Relaxed structures from a DFT study of an ordered monolayer of the sulfonic acid C12H26O3S (R-SO3H → RSO3* + H*, R = dodecyl, H* on a surface anion) on bare monoclinic HfO2(-111)

They can include metastable forms, forms that only their symmetry keeps from distorting, and reference structures, such as a clean host or a free molecule. Many lattices were held, and may come from another functional. Learned potentials proposed many of the starting structures, and made any amorphous part.

A slab (24 C, 52 H, 12 Hf, 30 O and 2 S atoms), relaxed in rev-vdW-DF2 with the first 12 atoms held:
120
Lattice="6.2653 3.6776 0 -5.6051 3.6776 0 0 0 48" pbc="T T F"
O -3.946 3.174 1
O 4.985 4.093 1.448
O -1.22 4.177 1.553
Hf -2.428 2.306 1.904
O 2.559 4.306 1.949
O 1.771 1.988 2.135
Hf 3.791 2.556 2.16
Hf 0.645 3.773 2.445
Hf -5.026 3.994 2.425
O 0.221 5.776 2.943
O -0.571 2.208 3.154
O -3.358 3.061 3.492
O 3.722 2.878 4.127
O 1.029 3.832 4.507
O 0.241 0.275 4.737
Hf -0.122 5.704 5.049
Hf -0.281 2.247 5.301
O -1.383 4.098 5.266
O -2.228 1.673 5.508
Hf -3.337 3.482 5.486
Hf 2.785 3.784 5.742
O 1.799 1.81 6.082
O 1.62 5.599 6.264
O 4.513 2.936 6.601
O -0.3 2.58 7.347
O -3.016 3.432 7.682
O 2.484 3.734 7.848
Hf 1.441 1.676 8.182
O -5.399 3.777 8.51
O -0.002 5.076 8.501
Hf 1.934 5.642 8.455
Hf 4.467 3.16 8.631
Hf -1.243 3.558 8.933
O -2.386 5.344 9.187
O -2.298 1.523 9.405
O 0.552 2.716 9.733
H 3.915 5.169 10.396
H 0.634 2.355 10.644
O 1.663 5.686 10.599
O 5.051 3.024 10.844
O -1.585 3.657 10.984
O 0.819 0.641 11.358
S 0.845 6.692 11.373
S -1.534 3.179 12.419
O -2.332 1.962 12.54
H -3.353 4.574 12.803
O -0.16 3.09 12.896
H -1.815 5.431 12.913
H 0.373 5.137 13.095
C 0.824 6.141 13.075
C -2.348 4.526 13.246
H 1.897 6.025 13.304
H 4.673 3.598 13.634
H -0.105 0.832 13.677
C 5.733 3.525 13.928
C -2.399 4.416 14.761
H 1.433 1.968 14.869
H 2.934 2.872 14.921
H -2.904 3.48 15.062
H -1.377 4.368 15.18
C 2.45 1.953 15.301
C 0.213 7.024 15.45
H 4.068 4.577 15.742
H -0.685 1.79 15.753
H -4.996 3.303 15.776
H -0.248 6.072 15.77
C -1.157 0.858 16.118
C 2.364 2.028 16.821
H 0.587 3.256 16.838
H 2.091 4.171 16.846
H 1.869 1.121 17.218
H 3.382 2.031 17.254
C 1.604 3.274 17.274
C -1.186 0.882 17.648
H -2.964 2.108 17.759
H -1.461 3.024 17.762
H -0.154 0.879 18.047
H 4.603 3.64 18.036
C -1.936 2.113 18.172
C 1.501 3.429 18.788
H -0.283 4.651 18.757
H 1.219 5.573 18.757
H 1.013 2.535 19.22
H 2.517 3.457 19.227
C 0.732 4.683 19.199
C -2.014 2.232 19.696
H -3.797 3.456 19.724
H -2.295 4.378 19.724
H -0.991 2.248 20.12
H 3.769 5.007 20.116
C -2.776 3.478 20.154
C 0.619 4.864 20.712
H -1.155 6.098 20.662
H 0.353 7.008 20.662
C -0.143 6.126 21.11
H 0.127 3.977 21.153
H 1.634 4.891 21.153
H 0.947 1.193 21.657
H 2.452 2.109 21.654
C -2.878 3.639 21.672
C 1.964 1.219 22.094
H -3.367 2.748 22.109
H -1.861 3.664 22.11
H -1.169 1.113 22.535
H 3.582 3.896 22.533
C -0.265 6.325 22.621
C 4.587 3.924 22.995
H -0.771 5.45 23.07
H 0.746 6.348 23.071
C 1.856 1.399 23.609
H 0.073 2.662 23.615
H 1.599 3.569 23.62
C 1.101 2.667 24.012
H -4.246 4.192 24.047
H -2.734 5.093 24.046
C 4.453 4.146 24.5
H 3.911 5.08 24.724
H 3.906 3.319 24.979
H 5.442 4.211 24.982
H 1.035 2.771 25.106

A slab (24 C, 52 H, 12 Hf, 30 O and 2 S atoms), relaxed in rev-vdW-DF2 with the first 12 atoms held:
120
Lattice="6.2653 3.6776 0 -5.6051 3.6776 0 0 0 48" pbc="T T F"
O -3.946 3.174 1
O 4.985 4.093 1.448
O -1.22 4.177 1.553
Hf -2.428 2.306 1.904
O 2.559 4.306 1.949
O 1.771 1.988 2.135
Hf 3.791 2.556 2.16
Hf 0.645 3.773 2.445
Hf -5.026 3.994 2.425
O 0.221 5.776 2.943
O -0.571 2.208 3.154
O -3.358 3.061 3.492
O 3.729 2.882 4.132
O 1.03 3.852 4.507
O 0.228 0.258 4.737
Hf -0.124 5.706 5.061
O -1.386 4.096 5.248
Hf -0.286 2.247 5.274
O -2.231 1.672 5.524
Hf -3.334 3.486 5.486
Hf 2.782 3.772 5.754
O 1.776 1.814 6.014
O 1.637 5.598 6.295
O 4.493 2.916 6.633
O -0.285 2.576 7.316
O -3.023 3.6 7.682
O 2.394 3.619 7.849
Hf 1.406 1.695 8.124
O -5.396 3.755 8.491
Hf 1.955 5.606 8.455
O -0.047 5.039 8.58
Hf 4.5 3.252 8.663
Hf -1.264 3.426 8.95
O -2.29 1.53 9.042
O -2.47 5.39 9.45
O 0.489 2.606 9.751
H -2.563 5.309 10.424
H 0.5 2.105 10.606
O 1.712 5.68 10.609
O 5.1 3.047 10.859
O -1.711 3.543 11.001
O 0.89 0.63 11.365
S 0.9 6.68 11.384
S -1.542 3.208 12.482
O -2.345 2.056 12.84
O -0.127 3.142 12.827
H -3.287 4.708 12.818
H -1.708 5.522 12.852
H 0.406 5.171 13.139
C 0.872 6.167 13.098
C -2.269 4.653 13.23
H 1.945 6.041 13.321
H -0.025 0.881 13.628
H 4.743 3.669 13.638
C 5.805 3.59 13.921
C -2.306 4.612 14.749
H 1.513 2.144 14.815
H 3.002 3.073 14.845
H -2.798 3.682 15.086
C 2.53 2.157 15.249
H -1.281 4.591 15.163
C 5.907 3.482 15.45
H -0.569 1.94 15.674
H 4.174 4.748 15.684
H -4.903 3.447 15.765
H -0.16 6.227 15.822
C -1.055 1.027 16.069
H 2.171 4.409 16.747
C 2.44 2.266 16.765
H 0.665 3.496 16.756
H 1.946 1.367 17.179
H 3.458 2.279 17.201
C 1.682 3.521 17.192
C -1.094 1.105 17.598
H -2.862 2.35 17.658
H -1.351 3.254 17.652
H -0.064 1.105 18.006
H 4.685 3.88 18.013
C -1.838 2.357 18.08
H 1.318 5.846 18.648
C 1.583 3.7 18.703
H -0.191 4.935 18.667
H 1.091 2.815 19.15
H 2.602 3.726 19.137
C 0.826 4.964 19.103
C -1.928 2.513 19.601
H -3.707 3.748 19.603
H -2.201 4.662 19.588
H -2.416 1.621 20.037
H -0.908 2.534 20.031
C -2.686 3.772 20.032
H 4.552 2.708 20.575
H 6.057 3.624 20.56
C 0.725 5.157 20.614
H 1.744 5.189 21.047
C -0.037 6.419 21.014
H 0.239 4.272 21.065
H 1.042 1.512 21.53
H 2.548 2.427 21.515
C -2.784 3.956 21.549
C 2.061 1.54 21.962
H -3.272 3.07 21.998
H -1.765 3.986 21.981
H -1.071 1.405 22.446
H 3.689 4.174 22.459
C -0.145 6.619 22.526
C 4.698 4.211 22.909
H -0.637 5.739 22.981
H 0.87 6.652 22.965
C 1.961 1.728 23.478
H 0.17 2.98 23.491
H 1.691 3.896 23.485
H 2.979 1.752 23.907
C 1.201 2.992 23.882
H -4.133 4.519 23.922
C 4.58 4.427 24.417
H -2.238 1.674 24.651
H -0.692 0.826 24.887
H 4.05 3.59 24.9
H 1.141 3.098 24.976

A slab (12 C, 26 H, 12 Hf, 27 O and 1 S atoms), relaxed in rev-vdW-DF2 with the first 12 atoms held:
78
Lattice="6.2653 3.6776 0 -5.6051 3.6776 0 0 0 48" pbc="T T F"
O -3.946 3.174 1
O 4.985 4.093 1.448
O -1.22 4.177 1.553
Hf -2.428 2.306 1.904
O 2.559 4.306 1.949
O 1.771 1.988 2.135
Hf 3.791 2.556 2.16
Hf 0.645 3.773 2.445
Hf -5.026 3.994 2.425
O 0.221 5.776 2.943
O -0.571 2.208 3.154
O -3.358 3.061 3.492
O 3.731 2.907 4.135
O 1.037 3.849 4.504
O 0.232 0.269 4.738
Hf -0.128 5.707 5.065
O -1.395 4.103 5.204
Hf -0.278 2.255 5.267
Hf -3.345 3.5 5.48
O -2.214 1.679 5.566
Hf 2.786 3.778 5.772
O 1.779 1.828 6.053
O 1.628 5.594 6.289
O 4.482 2.878 6.653
O -0.219 2.739 7.284
O -3.028 3.571 7.607
O 2.425 3.683 7.898
Hf 1.488 1.724 8.191
O 0.205 0.155 8.427
Hf 1.986 5.685 8.451
Hf 4.47 3.236 8.698
O 0.053 5.094 8.712
Hf -1.262 3.493 8.794
O -2.277 1.626 9.122
O -2.378 5.293 9.312
O 0.375 2.59 9.836
H 0.388 2.013 10.638
O 1.832 6.067 10.616
O 5.117 3.255 10.826
S 0.842 6.793 11.478
H -0.182 4.124 11.605
O 0.71 0.711 11.953
H -1.448 5.049 12.445
H -1.607 2.069 12.582
C -0.445 4.602 12.565
C 0.571 5.704 12.865
H 1.567 5.299 13.098
C -1.603 2.552 13.578
H 0.511 2.99 13.639
H 3.567 3.663 13.637
H -2.564 3.098 13.663
C -0.444 3.546 13.672
H 0.248 6.35 13.696
H -0.534 0.963 14.561
C 3.624 4.133 14.641
C -1.507 1.479 14.665
H 2.581 1.544 14.683
H -0.481 4.045 14.661
H 2.66 4.657 14.786
H -0.885 6.203 15.603
H -1.481 1.966 15.66
C 2.615 2.025 15.68
C 3.75 3.049 15.713
H -4.069 3.155 15.724
H 1.647 2.549 15.795
H 3.784 3.526 16.711
C -4.017 3.612 16.732
H -1.908 4.097 16.654
H 1.16 4.711 16.731
C -2.874 4.628 16.762
H 0.625 0.462 16.875
H -2.918 1.987 17.635
C 1.238 5.171 17.731
H -2.843 5.113 17.758
C 2.382 6.184 17.78
H 0.271 5.653 17.948
H 1.379 4.358 18.461
H -3.834 2.963 18.786

A slab (12 C, 26 H, 12 Hf, 27 O and 1 S atoms), relaxed in rev-vdW-DF2 with the first 12 atoms held:
78
Lattice="6.2653 3.6776 0 -5.6051 3.6776 0 0 0 48" pbc="T T F"
O -3.946 3.174 1
O 4.985 4.093 1.448
O -1.22 4.177 1.553
Hf -2.428 2.306 1.904
O 2.559 4.306 1.949
O 1.771 1.988 2.135
Hf 3.791 2.556 2.16
Hf 0.645 3.773 2.445
Hf -5.026 3.994 2.425
O 0.221 5.776 2.943
O -0.571 2.208 3.154
O -3.358 3.061 3.492
O 3.73 2.901 4.136
O 1.035 3.847 4.504
O 0.233 0.27 4.737
Hf -0.128 5.709 5.065
O -1.392 4.103 5.216
Hf -0.278 2.252 5.272
Hf -3.343 3.501 5.478
O -2.218 1.679 5.557
Hf 2.787 3.775 5.77
O 1.779 1.827 6.059
O 1.63 5.592 6.281
O 4.488 2.893 6.653
O -0.239 2.699 7.298
O -3.026 3.57 7.608
O 2.423 3.677 7.897
Hf 1.481 1.715 8.201
Hf 1.992 5.678 8.432
O 0.214 0.141 8.454
Hf 4.476 3.243 8.702
O 0.036 5.093 8.669
Hf -1.264 3.499 8.806
O -2.272 1.623 9.118
O -2.387 5.299 9.325
O 0.369 2.574 9.836
H 0.724 3.073 10.599
O 1.792 5.822 10.597
O 5.158 3.193 10.854
S 0.556 5.947 11.452
H -3.972 4.488 11.677
O 0.014 4.645 11.823
H 0.246 1.512 12.529
C 1.083 0.8 12.634
H 2.995 2.833 12.665
C 1.191 6.755 12.903
H 1.98 6.066 13.247
C 2.496 2.679 13.642
H 1.616 3.351 13.65
H 0.376 6.751 13.641
H -2.691 4.24 13.75
H 4.314 4.768 13.744
C 2.03 1.228 13.758
H 1.538 1.083 14.74
C 3.897 4.524 14.742
H -1.268 6.075 14.734
H -0.465 2.897 14.815
C 3.452 3.062 14.772
H 3.007 5.171 14.865
H -0.464 0.55 15.732
H 2.972 2.852 15.748
C -1.354 1.201 15.828
C -0.918 2.666 15.799
H -1.811 3.314 15.879
H 0.902 4.734 15.873
H 0.96 2.385 16.84
H 4.479 4.645 16.821
H -3.916 2.912 16.886
C 0.065 3.032 16.911
C 0.493 4.499 16.877
H -0.399 5.144 16.999
H 2.417 4.212 17.813
H -0.394 2.807 17.894
C 1.532 4.862 17.939
C 1.955 6.33 17.883
H 1.101 6.998 18.083
H -3.525 2.881 18.621
H 1.125 4.63 18.94

A slab (12 C, 26 H, 12 Hf, 27 O and 1 S atoms), relaxed in rev-vdW-DF2 with the first 12 atoms held:
78
Lattice="6.2653 3.6776 0 -5.6051 3.6776 0 0 0 48" pbc="T T F"
O -3.946 3.174 1
O 4.985 4.093 1.448
O -1.22 4.177 1.553
Hf -2.428 2.306 1.904
O 2.559 4.306 1.949
O 1.771 1.988 2.135
Hf 3.791 2.556 2.16
Hf 0.645 3.773 2.445
Hf -5.026 3.994 2.425
O 0.221 5.776 2.943
O -0.571 2.208 3.154
O -3.358 3.061 3.492
O 3.737 2.921 4.135
O 1.04 3.853 4.504
O 0.232 0.272 4.739
Hf -0.128 5.708 5.064
O -1.4 4.104 5.177
Hf -0.277 2.26 5.267
Hf -3.346 3.507 5.475
O -2.207 1.683 5.591
Hf 2.788 3.779 5.775
O 1.779 1.836 6.05
O 1.631 5.597 6.286
O 4.467 2.844 6.661
O -0.192 2.81 7.273
O -3.013 3.6 7.599
O 2.429 3.701 7.91
Hf 1.496 1.74 8.186
O 0.191 0.179 8.315
Hf 2 5.715 8.44
Hf 4.488 3.263 8.702
Hf -1.261 3.52 8.779
O 0.096 5.107 8.808
O -2.258 1.649 9.092
O -2.363 5.315 9.304
O 0.339 2.546 9.851
H 0.117 1.886 10.541
O 1.961 6.364 10.539
O 5.197 3.373 10.788
H 0.465 4.334 11.23
S 0.825 6.594 11.51
H -1.395 2.917 12.115
C 0.497 4.962 12.135
H -1.616 5.321 12.506
O -5.075 3.838 12.559
H 1.409 4.692 12.692
C -0.764 4.799 12.978
C -1.075 3.301 13.106
H 3.547 4.799 13.143
H -0.151 2.746 13.358
H -3.083 3.522 13.875
H -0.616 5.252 13.975
C -2.162 2.967 14.122
H 2.117 2.919 14.175
C 3.803 5.145 14.166
H 4.722 4.59 14.435
H 1.764 5.346 14.869
H -1.847 3.31 15.127
C 2.68 4.783 15.137
H 0.728 1.051 15.212
C 2.373 3.287 15.189
H 3.289 2.737 15.479
H 0.321 3.459 15.858
C 0.973 1.424 16.225
C 1.245 2.927 16.157
H 2.95 5.134 16.152
H -0.022 6.561 16.189
H -3.702 4.58 16.523
H -1.074 1.583 16.916
C -0.148 1.041 17.192
H 1.495 3.304 17.168
C 0.23 6.893 17.215
H 1.157 6.354 17.484
H 3.774 3.337 17.923
H -1.086 5.413 18.146
H 0.112 1.382 18.213
C 4.715 2.82 18.175
H 4.97 3.087 19.213
